Relaxed point defects in RbSn3As3 (Pnma)

Each is one defect in a periodic cell, named by the atoms that it adds and removes. Nearby atoms may have rearranged, and its site needn't be the most stable one. Unless it was free, the lattice is the bulk crystal's, which may come from another functional.

Rb in place of one Sn atom (As36Rb13Sn35, charge -2, atomic moments summing to 0.6 μB), relaxed in r2SCAN+rVV10:
84
Lattice="10.4027 0 0 0 12.3266 0 0 0 19.6169" pbc="T T T"
Rb 2.093 1.032 0.785
Rb 2.141 5.225 0.809
Rb 2.139 9.153 0.809
As 6.247 1.005 1.344
As 6.463 5.104 1.413
As 6.471 9.239 1.416
As 10.176 3.121 2.391
Sn 5.002 7.169 2.429
As 10.118 7.2 2.417
As 10.172 11.294 2.387
Sn 4.913 3.112 2.48
Sn 4.915 11.217 2.476
Sn 8.522 1.045 2.93
Sn 8.549 5.13 2.97
Sn 8.556 9.268 2.972
As 2.781 1.041 4.243
As 2.794 5.169 4.268
As 2.778 9.238 4.259
Sn 1.11 3.101 4.693
Sn 1.08 7.191 4.726
Sn 1.102 11.303 4.689
Sn 6.32 3.069 5.084
Sn 6.305 7.199 5.077
Sn 6.326 11.335 5.076
As 7.984 5.147 5.534
As 7.984 9.269 5.535
As 8.025 1.049 5.576
Sn 3.369 1.03 6.807
Sn 3.377 5.134 6.826
Sn 3.375 9.255 6.816
Sn 10.222 3.066 7.34
Sn 10.222 11.269 7.339
As 4.964 3.078 7.389
As 4.963 7.201 7.39
Sn 10.218 7.171 7.396
As 4.965 11.316 7.377
As 1.292 1.015 8.364
As 1.304 5.116 8.394
As 1.307 9.243 8.388
Rb 7.548 1.013 9.006
Rb 7.407 5.113 9.053
Rb 7.394 9.268 9.054
Rb 3.019 7.189 10.622
Rb 3.034 3.035 10.669
Rb 3.026 11.331 10.671
As 9.251 3.129 11.182
As 9.111 7.208 11.207
As 9.254 11.252 11.204
As 5.587 1.013 11.817
Sn 0.258 1.046 12.229
As 5.441 5.11 12.2
As 5.436 9.246 12.216
Sn 0.281 5.174 12.282
Sn 0.293 9.234 12.308
Sn 7.069 3.016 12.612
Sn 7.067 11.349 12.624
Sn 7.027 7.181 12.737
As 2.255 3.108 14.03
As 2.274 11.231 14.047
As 2.409 7.168 14.088
Sn 3.982 5.051 14.472
Sn 3.993 9.294 14.49
Sn 9.331 1.023 14.836
Sn 9.318 5.146 14.872
Sn 9.313 9.229 14.878
Rb 4.743 1.02 15.023
As 7.636 3.064 15.209
As 7.642 11.299 15.227
As 7.605 7.18 15.306
Sn 1.8 3.046 16.554
Sn 1.827 7.178 16.646
Sn 1.798 11.314 16.563
Sn 5.355 5.105 17.089
Sn 5.347 9.292 17.118
As 0.192 1.016 17.193
As 0.227 5.127 17.226
As 0.225 9.224 17.223
As 3.946 7.182 18.17
Sn 5.38 1.033 18.267
As 3.77 3.205 18.292
As 3.76 11.188 18.306
Rb 8.25 3.129 18.76
Rb 8.099 7.179 18.754
Rb 8.25 11.232 18.779

Rb in place of one As atom (As35Rb13Sn36, charge +2), relaxed in r2SCAN+rVV10:
84
Lattice="10.4027 0 0 0 12.3266 0 0 0 19.6169" pbc="T T T"
Rb 2.104 1.067 0.241
Rb 2.234 9.228 0.744
Rb 2.248 5.137 0.76
As 6.532 1.033 1.347
As 6.396 9.142 1.309
As 6.386 5.109 1.414
Sn 5.111 11.259 2.299
Sn 5.021 3.021 2.419
As 10.089 7.13 2.413
As 10.081 11.272 2.49
As 10.198 3.025 2.555
Sn 5.013 7.155 2.578
Sn 8.502 5.068 2.946
Sn 8.466 9.179 2.856
Sn 8.513 1.018 3.015
Rb 2.42 0.72 3.465
As 2.37 9.318 4.323
As 2.55 5.059 4.364
Sn 0.887 7.127 4.816
Sn 0.587 3.396 5.144
Sn 0.231 10.764 5.127
Sn 6.221 11.342 5.069
Sn 6.203 3.041 5.154
Sn 6.39 7.148 5.196
As 8.018 9.325 5.468
As 7.908 1.023 5.58
As 8.026 5.02 5.55
Sn 3.004 1.245 6.723
Sn 3.242 9.335 6.791
Sn 3.312 5.165 6.876
As 4.737 11.445 7.285
As 4.859 7.278 7.39
As 4.848 3.106 7.469
Sn 10.097 7.175 7.548
Sn 10.097 3.04 8.066
Sn 10.105 11.364 8.075
As 1.281 5.206 8.539
As 1.272 9.194 8.505
As 1.356 1.043 8.77
Rb 7.263 9.279 9.047
Rb 7.168 1.034 9.087
Rb 7.274 5.198 9.089
Rb 3.168 11.246 10.624
Rb 3.159 3.156 10.651
Rb 3.107 7.214 10.663
As 9.27 3.114 11.195
As 9.248 7.229 11.167
As 9.281 11.335 11.198
As 5.55 1.032 12.186
Sn 0.362 1.071 12.239
Sn 0.323 5.194 12.234
As 5.568 5.166 12.19
As 5.573 9.232 12.187
Sn 0.328 9.264 12.242
Sn 7.143 3.098 12.722
Sn 7.186 7.202 12.748
Sn 7.148 11.306 12.722
As 2.538 3.088 14.03
As 2.535 11.296 14.027
As 2.52 7.192 14.063
Sn 4.207 1.032 14.49
Sn 4.21 5.152 14.488
Sn 4.208 9.247 14.486
Sn 9.363 1.036 14.798
Sn 9.403 5.144 14.856
Sn 9.404 9.252 14.86
As 7.705 3.093 15.279
As 7.73 7.193 15.304
As 7.709 11.294 15.28
Sn 1.941 3.106 16.572
Sn 1.947 7.201 16.622
Sn 1.933 11.293 16.572
As 0.316 1.033 17.076
Sn 5.507 1.049 17.115
Sn 5.512 5.177 17.109
Sn 5.509 9.253 17.111
As 0.349 5.139 17.166
As 0.342 9.247 17.172
As 4.043 3.122 18.125
As 4.032 11.295 18.127
As 4.035 7.205 18.176
Rb 8.258 3.103 18.76
Rb 8.261 7.157 18.753
Rb 8.258 11.282 18.763

Rb in place of one As atom (As35Rb13Sn36, charge -2), relaxed in r2SCAN+rVV10:
84
Lattice="10.4027 0 0 0 12.3266 0 0 0 19.6169" pbc="T T T"
Rb 2.266 5.097 0.645
Rb 2.26 9.283 0.646
Rb 2.858 1.029 0.754
As 6.631 1.02 1.433
As 6.558 5.2 1.493
As 6.566 9.172 1.491
As 10.239 3.075 2.403
As 10.269 7.198 2.401
As 10.245 11.323 2.403
Sn 5.15 3.112 2.49
Sn 5.032 7.18 2.528
Sn 5.146 11.239 2.484
Sn 8.653 1.029 3.042
Sn 8.668 5.156 2.995
Sn 8.672 9.236 2.997
As 2.866 5.148 4.247
As 2.859 9.261 4.248
As 2.862 1.041 4.251
Sn 1.187 3.087 4.718
Sn 1.183 7.193 4.723
Sn 1.184 11.309 4.722
Sn 6.41 3.101 5.138
Sn 6.392 7.2 5.131
Sn 6.411 11.298 5.131
As 8.08 1.043 5.601
As 8.095 5.163 5.57
As 8.095 9.252 5.571
Sn 3.43 1.031 6.817
Sn 3.424 5.136 6.821
Sn 3.424 9.253 6.819
As 5.012 3.09 7.412
Sn 10.263 3.057 7.367
As 5.006 7.199 7.416
Sn 10.272 7.173 7.379
As 5.014 11.308 7.406
Sn 10.261 11.292 7.373
As 1.354 1.021 8.373
As 1.347 5.114 8.379
As 1.347 9.249 8.375
Rb 7.408 1.033 9.094
Rb 7.436 5.126 9.075
Rb 7.428 9.252 9.072
Rb 2.904 7.188 10.668
Rb 2.861 3.048 10.762
Rb 2.877 11.331 10.752
As 9.131 3.059 11.221
As 9.128 7.196 11.2
As 9.134 11.333 11.203
As 5.403 1.023 12.131
As 5.368 5.15 12.099
As 5.37 9.217 12.107
Sn 0.153 5.138 12.281
Sn 0.155 9.272 12.274
Sn 0.093 1.033 12.439
Sn 6.992 3.092 12.713
Sn 6.979 7.186 12.692
Sn 6.996 11.289 12.699
As 2.288 7.181 14.067
As 2.338 3.061 14.165
As 2.332 11.29 14.165
Sn 4.034 1.015 14.447
Sn 3.987 5.136 14.431
Sn 3.99 9.234 14.433
Sn 9.243 5.09 14.9
Sn 9.245 9.276 14.891
Sn 9.378 1.025 15.217
As 7.541 3.05 15.244
As 7.574 7.175 15.244
As 7.556 11.307 15.225
Sn 1.669 7.177 16.631
Sn 1.686 2.764 16.748
Sn 1.686 11.599 16.751
Sn 5.384 1.046 17.024
Sn 5.349 5.276 16.969
Sn 5.353 9.13 16.973
As 0.198 5.055 17.2
As 0.2 9.297 17.189
As 4.018 3.174 18.046
As 3.827 7.198 18.106
As 4.035 11.225 18.059
Rb 7.672 3.344 18.603
Rb 7.681 11.036 18.589
Rb 8.221 7.187 18.676
Rb 10.054 1.02 19.012

Rb in place of one As atom (As35Rb13Sn36, charge -4), loosely relaxed in r2SCAN+rVV10:
84
Lattice="10.4027 0 0 0 12.3266 0 0 0 19.6169" pbc="T T T"
Rb 2.033 1.027 0.74
Rb 2.093 5.141 0.827
Rb 2.188 9.258 0.884
As 6.609 0.878 1.277
As 6.626 5.368 1.261
As 6.456 9.051 1.387
Sn 5.165 3.185 1.499
Sn 5.119 11.099 2.327
As 10.121 3.128 2.508
Sn 4.904 7.094 2.54
As 10.159 7.199 2.471
As 10.128 11.296 2.456
Sn 8.557 1.042 2.991
Sn 8.534 5.156 3.035
Sn 8.548 9.256 2.982
Rb 4.031 1.343 3.96
As 2.692 5.004 4.364
As 2.765 9.276 4.354
Sn 1.328 11.637 4.662
Sn 1.104 2.79 4.818
Sn 1.155 7.166 4.77
Sn 6.281 3.332 5.152
Sn 6.302 7.214 5.155
Sn 6.284 11.303 5.167
As 7.908 1.113 5.526
As 8.093 5.265 5.647
As 7.994 9.298 5.563
Sn 3.341 5.066 6.904
Sn 3.356 9.263 6.893
Sn 2.951 1.01 6.976
Sn 10.176 11.248 7.195
Sn 10.067 3.157 7.372
As 4.916 7.171 7.444
Sn 10.181 7.201 7.369
As 4.9 3.044 7.548
As 4.896 11.323 7.496
As 1.202 5.147 8.43
As 1.242 9.271 8.416
As 0.922 1.017 8.673
Rb 7.425 1.02 8.939
Rb 7.317 5.139 9.042
Rb 7.372 9.236 8.983
Rb 3.021 3.083 10.464
Rb 2.954 7.193 10.583
Rb 2.983 11.33 10.568
As 9.082 3.094 11.231
As 9.09 7.203 11.229
As 9.072 11.296 11.217
Sn 0.194 1.048 12.194
As 5.432 1.014 12.24
As 5.407 9.225 12.236
Sn 0.177 9.274 12.225
Sn 0.181 5.143 12.255
As 5.422 5.118 12.272
Sn 7.026 3.067 12.819
Sn 7.014 7.18 12.792
Sn 7.01 11.283 12.799
As 2.305 3.045 13.815
As 2.413 7.15 14.102
As 2.405 11.277 14.096
Sn 4.008 1.091 14.527
Sn 3.999 5.023 14.555
Sn 4.087 9.226 14.568
Sn 9.297 0.988 14.905
Sn 9.298 5.123 14.918
Sn 9.281 9.246 14.885
As 7.599 7.189 15.341
As 7.621 3.06 15.379
As 7.559 11.257 15.357
Sn 1.997 3.003 16.616
Sn 1.802 7.123 16.658
Sn 1.806 11.319 16.654
As 0.177 0.985 17.225
Sn 5.452 1.026 17.173
As 0.228 5.067 17.2
Sn 5.451 5.194 17.192
As 0.265 9.223 17.185
Sn 5.369 9.25 17.233
As 3.876 7.184 18.229
As 3.899 11.333 18.213
As 4.284 3.116 18.513
Rb 8.321 7.241 18.719
Rb 8.249 3.081 18.833
Rb 8.252 11.168 18.823

Rb in place of one As atom (As35Rb13Sn36, charge +1, atomic moments summing to 0.5 μB), relaxed in r2SCAN+rVV10:
84
Lattice="10.4027 0 0 0 12.3266 0 0 0 19.6169" pbc="T T T"
Rb 2.104 1.067 0.32
Rb 2.239 5.112 0.804
Rb 2.234 9.205 0.757
As 6.392 9.08 1.311
As 6.609 1.026 1.354
As 6.443 5.041 1.449
Sn 5.144 11.25 2.218
Sn 5.041 2.962 2.435
As 10.089 7.133 2.423
Sn 4.966 7.069 2.536
As 10.096 11.222 2.47
As 10.274 2.994 2.616
Sn 8.44 9.17 2.898
Sn 8.557 5.038 3.007
Sn 8.58 0.986 3.05
Rb 2.509 0.548 3.556
As 2.674 9.242 4.27
As 2.644 5.065 4.392
Sn 1.011 7.19 4.76
Sn 0.369 10.511 5.041
Sn 6.151 11.337 5.022
Sn 6.222 3.04 5.163
Sn 0.785 3.306 5.161
Sn 6.277 7.141 5.157
As 7.867 9.288 5.481
As 7.892 0.981 5.582
As 7.978 5.067 5.577
Sn 2.963 1.366 6.766
Sn 3.305 9.352 6.798
Sn 3.325 5.208 6.926
As 4.69 11.549 7.239
Sn 10.131 7.214 7.432
As 4.893 7.291 7.432
As 4.873 3.143 7.489
Sn 10.153 11.415 7.783
Sn 10.077 3.104 7.969
As 1.267 9.246 8.434
As 1.252 5.244 8.54
As 1.285 1.088 8.753
Rb 7.319 9.336 8.995
Rb 7.208 1.036 9.071
Rb 7.284 5.236 9.088
Rb 3.13 3.174 10.647
Rb 3.076 7.256 10.645
Rb 3.129 11.281 10.589
As 9.22 3.126 11.203
As 9.217 7.245 11.171
As 9.212 11.349 11.188
As 5.528 1.043 12.202
Sn 0.307 1.071 12.23
Sn 0.286 5.201 12.229
As 5.545 5.181 12.202
Sn 0.278 9.299 12.225
As 5.555 9.257 12.193
Sn 7.116 3.112 12.746
Sn 7.161 7.222 12.756
Sn 7.133 11.323 12.755
As 2.514 3.096 14.044
As 2.513 11.304 14.031
As 2.496 7.2 14.062
Sn 4.183 1.04 14.502
Sn 4.186 5.162 14.496
Sn 4.187 9.254 14.488
Sn 9.349 1.047 14.826
Sn 9.385 5.153 14.866
Sn 9.389 9.265 14.868
As 7.687 3.104 15.306
As 7.714 7.206 15.314
As 7.694 11.305 15.315
Sn 1.921 3.108 16.589
Sn 1.929 7.204 16.622
Sn 1.915 11.3 16.58
As 0.305 1.035 17.11
Sn 5.489 1.048 17.129
Sn 5.491 5.172 17.12
Sn 5.488 9.25 17.119
As 0.333 5.146 17.177
As 0.328 9.25 17.18
As 4.02 3.12 18.139
As 4.01 11.296 18.134
As 4.01 7.2 18.178
Rb 8.269 3.092 18.77
Rb 8.249 7.131 18.782
Rb 8.253 11.248 18.798

Rb in place of one As atom (As35Rb13Sn36, charge -1, atomic moments summing to 0.6 μB), relaxed in r2SCAN+rVV10:
84
Lattice="10.4027 0 0 0 12.3266 0 0 0 19.6169" pbc="T T T"
Rb 2.289 5.121 0.681
Rb 2.282 9.283 0.681
Rb 2.877 1.071 0.829
As 6.626 1.018 1.451
As 6.552 5.216 1.513
As 6.556 9.171 1.509
As 10.246 3.08 2.386
As 10.276 7.203 2.393
As 10.254 11.325 2.398
Sn 5.162 3.128 2.521
Sn 5.149 11.237 2.517
Sn 5.031 7.187 2.569
Sn 8.665 1.033 3.037
Sn 8.679 5.161 2.992
Sn 8.681 9.238 2.993
As 2.868 1.043 4.266
As 2.872 5.148 4.253
As 2.868 9.262 4.252
Sn 1.19 3.089 4.706
Sn 1.19 7.195 4.714
Sn 1.191 11.31 4.718
Sn 6.422 11.3 5.148
Sn 6.427 3.105 5.153
Sn 6.405 7.203 5.153
As 8.094 1.044 5.595
As 8.112 5.167 5.569
As 8.109 9.257 5.569
Sn 3.44 1.034 6.826
Sn 3.431 5.136 6.827
Sn 3.433 9.255 6.823
Sn 10.267 3.063 7.345
As 5.02 3.093 7.42
As 5.008 7.2 7.428
Sn 10.276 7.173 7.36
As 5.022 11.309 7.418
Sn 10.267 11.291 7.36
As 1.349 1.029 8.363
As 1.344 5.116 8.371
As 1.347 9.244 8.368
Rb 7.435 1.041 9.071
Rb 7.448 5.13 9.066
Rb 7.443 9.239 9.057
Rb 2.93 11.321 10.649
Rb 2.874 3.054 10.737
Rb 2.92 7.177 10.654
As 9.106 7.189 11.238
As 9.117 11.317 11.205
As 9.109 3.071 11.252
As 5.426 1.028 12.134
As 5.395 5.124 12.145
As 5.391 9.211 12.125
Sn 0.146 5.143 12.311
Sn 0.153 9.266 12.267
Sn 0.116 1.023 12.368
Sn 6.979 7.177 12.748
Sn 7.001 11.292 12.723
Sn 7.012 3.076 12.782
As 2.319 11.299 14.011
As 2.306 3.055 14.15
As 2.244 7.164 14.058
Sn 4.015 1.021 14.41
Sn 3.951 5.126 14.422
Sn 3.93 9.23 14.376
Sn 9.242 9.244 14.892
Sn 9.263 5.094 14.95
Sn 9.436 0.941 15.137
As 7.626 3.01 15.328
As 7.566 7.172 15.309
As 7.567 11.29 15.254
Sn 1.695 7.175 16.641
Sn 1.577 11.566 16.551
Sn 1.692 2.773 16.745
Sn 5.353 5.259 16.932
Sn 5.229 9.214 16.929
Sn 5.331 1.051 16.996
As 0.21 5.062 17.239
As 0.191 9.3 17.193
As 4.009 3.191 18.037
As 3.848 11.311 17.983
As 3.863 7.211 18.097
Rb 7.641 11.035 18.622
Rb 7.657 3.327 18.676
Rb 8.203 7.191 18.708
Rb 10.102 0.972 19.032

Sn in place of one Rb atom (As36Rb11Sn37, charge +1), loosely relaxed in r2SCAN+rVV10:
84
Lattice="10.4027 0 0 0 12.3266 0 0 0 19.6169" pbc="T T T"
Sn 3.395 1.053 0.594
Rb 2.17 5.037 0.773
Rb 2.179 9.353 0.769
As 6.393 1.003 1.396
As 6.413 5.125 1.399
As 6.4 9.216 1.395
As 10.121 3.068 2.347
As 10.101 11.307 2.348
Sn 4.916 7.162 2.439
As 10.091 7.196 2.368
Sn 4.983 3.083 2.498
Sn 4.977 11.262 2.494
Sn 8.519 5.118 2.95
Sn 8.543 1.028 2.955
Sn 8.5 9.257 2.951
As 2.735 1.02 4.207
As 2.727 5.135 4.244
As 2.731 9.241 4.235
Sn 1.055 3.061 4.664
Sn 1.043 7.186 4.667
Sn 1.048 11.299 4.656
Sn 6.259 3.094 5.131
Sn 6.233 7.188 5.072
Sn 6.259 11.292 5.121
As 7.932 1.034 5.505
As 7.932 5.155 5.516
As 7.922 9.238 5.517
Sn 3.298 1.016 6.78
Sn 3.289 5.128 6.812
Sn 3.296 9.231 6.805
Sn 10.155 3.04 7.304
Sn 10.147 7.169 7.301
Sn 10.156 11.29 7.299
As 4.877 3.076 7.401
As 4.887 7.182 7.385
As 4.879 11.296 7.396
As 1.201 9.235 8.348
As 1.228 1.009 8.352
As 1.194 5.116 8.355
Rb 7.386 1.019 9.022
Rb 7.391 5.127 9.016
Rb 7.389 9.236 9.014
Rb 2.953 3.074 10.585
Rb 2.95 7.183 10.585
Rb 2.944 11.286 10.593
As 9.125 3.086 11.238
As 9.132 11.292 11.24
As 9.109 7.193 11.257
As 5.464 1.011 12.202
As 5.439 9.235 12.249
Sn 0.183 1.038 12.268
Sn 0.184 5.15 12.275
As 5.443 5.126 12.261
Sn 0.186 9.245 12.286
Sn 7.045 3.076 12.799
Sn 7.032 7.189 12.819
Sn 7.05 11.287 12.796
As 2.421 3.069 14.118
As 2.428 7.175 14.115
As 2.416 11.274 14.128
Sn 4.096 1.013 14.487
Sn 4.105 5.127 14.573
Sn 4.108 9.231 14.564
Sn 9.316 1.02 14.916
Sn 9.32 5.131 14.935
Sn 9.32 9.236 14.939
As 7.634 3.07 15.359
As 7.628 7.177 15.387
As 7.636 11.285 15.357
Sn 1.821 3.037 16.674
Sn 1.865 7.178 16.674
Sn 1.832 11.328 16.685
Sn 5.525 1.04 17.026
As 0.222 1.014 17.248
As 0.27 5.119 17.248
Sn 5.452 5.192 17.209
As 0.278 9.234 17.248
Sn 5.456 9.212 17.193
As 3.98 3.014 18.166
As 3.989 11.376 18.177
As 3.941 7.199 18.251
Rb 8.217 3.068 18.857
Rb 8.252 7.185 18.877
Rb 8.209 11.288 18.851

Sn in place of one Rb atom (As36Rb11Sn37, charge -1), relaxed in r2SCAN+rVV10:
84
Lattice="10.4027 0 0 0 12.3266 0 0 0 19.6169" pbc="T T T"
Sn 3.222 1.049 0.445
Rb 2.173 5.053 0.821
Rb 2.168 9.341 0.822
As 5.907 1.01 1.16
As 6.447 5.105 1.439
As 6.446 9.236 1.44
As 10.224 3.107 2.397
Sn 4.966 7.169 2.437
As 10.148 7.204 2.412
As 10.199 11.319 2.384
Sn 4.893 3.114 2.523
Sn 4.895 11.225 2.518
Sn 8.456 1.062 2.785
Sn 8.59 5.105 2.963
Sn 8.591 9.295 2.958
As 2.761 1.036 4.225
As 2.821 5.172 4.316
As 2.791 9.236 4.301
Sn 1.116 3.109 4.679
Sn 1.097 7.19 4.719
Sn 1.093 11.297 4.669
Sn 6.323 3.055 5.103
Sn 6.272 7.203 5.074
Sn 6.337 11.35 5.089
As 8.057 1.052 5.497
As 7.955 5.159 5.515
As 7.966 9.257 5.51
Sn 3.338 1.025 6.79
Sn 3.365 5.141 6.873
Sn 3.36 9.253 6.855
Sn 10.194 3.06 7.292
Sn 10.186 11.291 7.291
As 4.94 3.068 7.409
As 4.961 7.205 7.424
Sn 10.202 7.175 7.352
As 4.949 11.323 7.394
As 1.25 1.018 8.351
As 1.251 5.122 8.399
As 1.249 9.249 8.387
Rb 7.436 1.024 8.962
Rb 7.423 5.123 8.976
Rb 7.427 9.254 8.972
Rb 2.974 3.062 10.557
Rb 2.987 7.198 10.577
Rb 2.968 11.31 10.561
As 9.116 3.09 11.246
As 9.117 11.297 11.246
As 9.092 7.199 11.251
As 5.462 1.02 12.206
As 5.44 5.121 12.248
As 5.438 9.244 12.243
Sn 0.182 1.039 12.26
Sn 0.184 5.16 12.264
Sn 0.182 9.249 12.279
Sn 7.045 3.076 12.814
Sn 7.02 7.188 12.814
Sn 7.044 11.298 12.811
As 2.408 3.071 14.07
As 2.423 7.174 14.104
As 2.411 11.274 14.086
Sn 4.093 1.017 14.503
Sn 4.097 5.122 14.561
Sn 4.102 9.238 14.559
Sn 9.319 1.016 14.917
Sn 9.296 5.142 14.921
Sn 9.298 9.235 14.934
As 7.636 3.066 15.379
As 7.598 7.179 15.387
As 7.627 11.292 15.378
Sn 1.796 3.059 16.629
Sn 1.816 11.306 16.647
Sn 1.843 7.182 16.665
Sn 5.476 1.053 17.096
As 0.234 1.014 17.245
As 0.238 5.129 17.231
Sn 5.439 5.188 17.21
As 0.245 9.231 17.239
Sn 5.44 9.22 17.211
As 3.91 3.046 18.142
As 3.918 7.197 18.245
As 3.935 11.361 18.164
Rb 8.243 7.183 18.94
Rb 8.226 3.01 18.982
Rb 8.21 11.351 18.982

Sn in place of one Rb atom (As36Rb11Sn37, charge -3), loosely relaxed in r2SCAN+rVV10:
84
Lattice="10.4027 0 0 0 12.3266 0 0 0 19.6169" pbc="T T T"
Sn 3.153 1.035 0.246
Rb 2.159 4.942 0.65
Rb 2.159 9.465 0.651
As 6.447 0.995 1.422
As 6.465 5.09 1.419
As 6.47 9.22 1.424
Sn 4.949 3.023 2.44
As 10.153 3.074 2.388
Sn 4.963 7.151 2.392
As 10.158 7.179 2.392
Sn 4.96 11.273 2.448
As 10.137 11.289 2.388
Sn 8.559 1.02 2.953
Sn 8.555 5.116 2.978
Sn 8.556 9.231 2.989
As 2.768 1.014 4.196
As 2.762 9.239 4.235
As 2.772 5.126 4.251
Sn 1.089 3.06 4.689
Sn 1.088 7.173 4.7
Sn 1.076 11.29 4.687
Sn 6.288 3.08 5.093
Sn 6.26 7.176 5.064
Sn 6.3 11.289 5.092
As 7.989 1.03 5.532
As 7.962 5.153 5.546
As 7.954 9.216 5.554
Sn 3.331 1.011 6.769
Sn 3.333 5.11 6.822
Sn 3.339 9.24 6.805
Sn 10.196 3.041 7.337
Sn 10.191 11.27 7.337
As 4.925 3.061 7.404
As 4.918 7.179 7.388
Sn 10.191 7.158 7.352
As 4.929 11.3 7.394
As 1.276 1 8.363
As 1.261 5.108 8.389
As 1.266 9.224 8.373
Rb 7.409 1.026 9.03
Rb 7.39 5.134 9.036
Rb 7.387 9.24 9.04
Rb 2.952 3.059 10.641
Rb 2.945 11.299 10.644
Rb 2.963 7.183 10.66
As 9.138 3.109 11.2
As 9.134 7.207 11.219
As 9.144 11.303 11.191
Sn 0.183 1.048 12.247
As 5.473 1.016 12.15
As 5.437 5.112 12.216
As 5.444 9.261 12.192
Sn 0.184 5.165 12.293
Sn 0.188 9.263 12.287
Sn 7.01 7.194 12.731
Sn 7.067 3.065 12.782
Sn 7.078 11.317 12.776
As 2.382 3.089 14.067
As 2.439 7.185 14.129
As 2.366 11.261 14.095
Sn 4.009 1.017 14.409
Sn 4.081 9.293 14.538
Sn 4.06 5.073 14.552
Sn 9.271 5.155 14.92
Sn 9.282 9.234 14.922
Sn 9.654 1.02 15.033
As 7.72 3.004 15.308
As 7.557 7.188 15.294
As 7.719 11.369 15.307
Sn 1.329 2.769 16.666
Sn 1.818 7.211 16.677
Sn 1.384 11.618 16.713
Sn 5.411 1.05 16.945
Sn 5.379 5.124 17.185
As 0.197 5.185 17.221
As 0.202 9.23 17.237
Sn 5.415 9.287 17.168
As 3.769 3.009 17.908
As 3.83 11.379 17.932
As 3.924 7.214 18.225
Rb 8.22 3.029 18.762
Rb 8.152 7.181 18.793
Rb 8.198 11.319 18.771
As 0.722 0.998 18.851

Sn in place of one Rb atom (As36Rb11Sn37, charge -2, atomic moments summing to 0.5 μB), relaxed in r2SCAN+rVV10:
84
Lattice="10.4027 0 0 0 12.3266 0 0 0 19.6169" pbc="T T T"
Sn 3.166 1.03 0.245
Rb 2.17 4.969 0.702
Rb 2.179 9.415 0.697
As 6.439 1 1.421
As 6.458 5.1 1.411
As 6.463 9.231 1.415
Sn 4.957 3.037 2.45
As 10.144 3.074 2.383
Sn 4.965 7.16 2.399
As 10.157 7.188 2.382
As 10.136 11.302 2.377
Sn 4.964 11.277 2.464
Sn 8.551 1.023 2.953
Sn 8.553 5.125 2.962
Sn 8.555 9.241 2.969
As 2.77 1.024 4.191
As 2.761 9.242 4.239
As 2.767 5.135 4.254
Sn 1.088 3.066 4.684
Sn 1.08 7.179 4.695
Sn 1.082 11.3 4.674
Sn 6.289 3.089 5.096
Sn 6.271 7.185 5.058
Sn 6.302 11.295 5.097
As 7.985 1.038 5.528
As 7.968 5.157 5.528
As 7.965 9.227 5.534
Sn 3.332 1.02 6.764
Sn 3.332 5.116 6.822
Sn 3.336 9.25 6.807
Sn 10.196 3.049 7.331
Sn 10.188 7.166 7.344
Sn 10.19 11.28 7.32
As 4.924 3.068 7.402
As 4.919 7.188 7.375
As 4.926 11.309 7.393
As 1.272 1.005 8.351
As 1.255 5.117 8.384
As 1.257 9.233 8.367
Rb 7.403 1.024 9.012
Rb 7.381 5.133 9.013
Rb 7.38 9.237 9.016
Rb 2.935 3.052 10.618
Rb 2.957 7.187 10.639
Rb 2.923 11.303 10.634
As 9.112 3.101 11.195
As 9.085 7.194 11.235
As 9.118 11.292 11.19
Sn 0.152 1.042 12.237
As 5.458 1.012 12.158
As 5.399 5.103 12.238
As 5.419 9.263 12.231
Sn 0.162 5.158 12.275
Sn 0.159 9.248 12.274
Sn 7.05 3.064 12.787
Sn 6.975 7.188 12.768
Sn 7.067 11.315 12.791
As 2.344 3.062 14.089
As 2.414 7.178 14.125
As 2.352 11.267 14.117
Sn 4.023 1.012 14.423
Sn 4.04 5.075 14.566
Sn 4.069 9.269 14.566
Sn 9.261 5.141 14.91
Sn 9.275 9.232 14.92
Sn 9.611 1.025 15.02
As 7.706 3 15.318
As 7.564 7.177 15.325
As 7.714 11.363 15.322
Sn 1.459 2.815 16.682
Sn 1.811 7.188 16.674
Sn 1.521 11.543 16.713
Sn 5.442 1.052 16.957
As 0.193 5.14 17.216
Sn 5.416 5.154 17.177
As 0.211 9.235 17.229
Sn 5.438 9.238 17.183
As 3.838 3.034 17.961
As 3.897 11.356 17.982
As 3.913 7.193 18.226
As 0.755 1.019 18.64
Rb 8.199 3.03 18.783
Rb 8.193 7.181 18.835
Rb 8.215 11.337 18.781
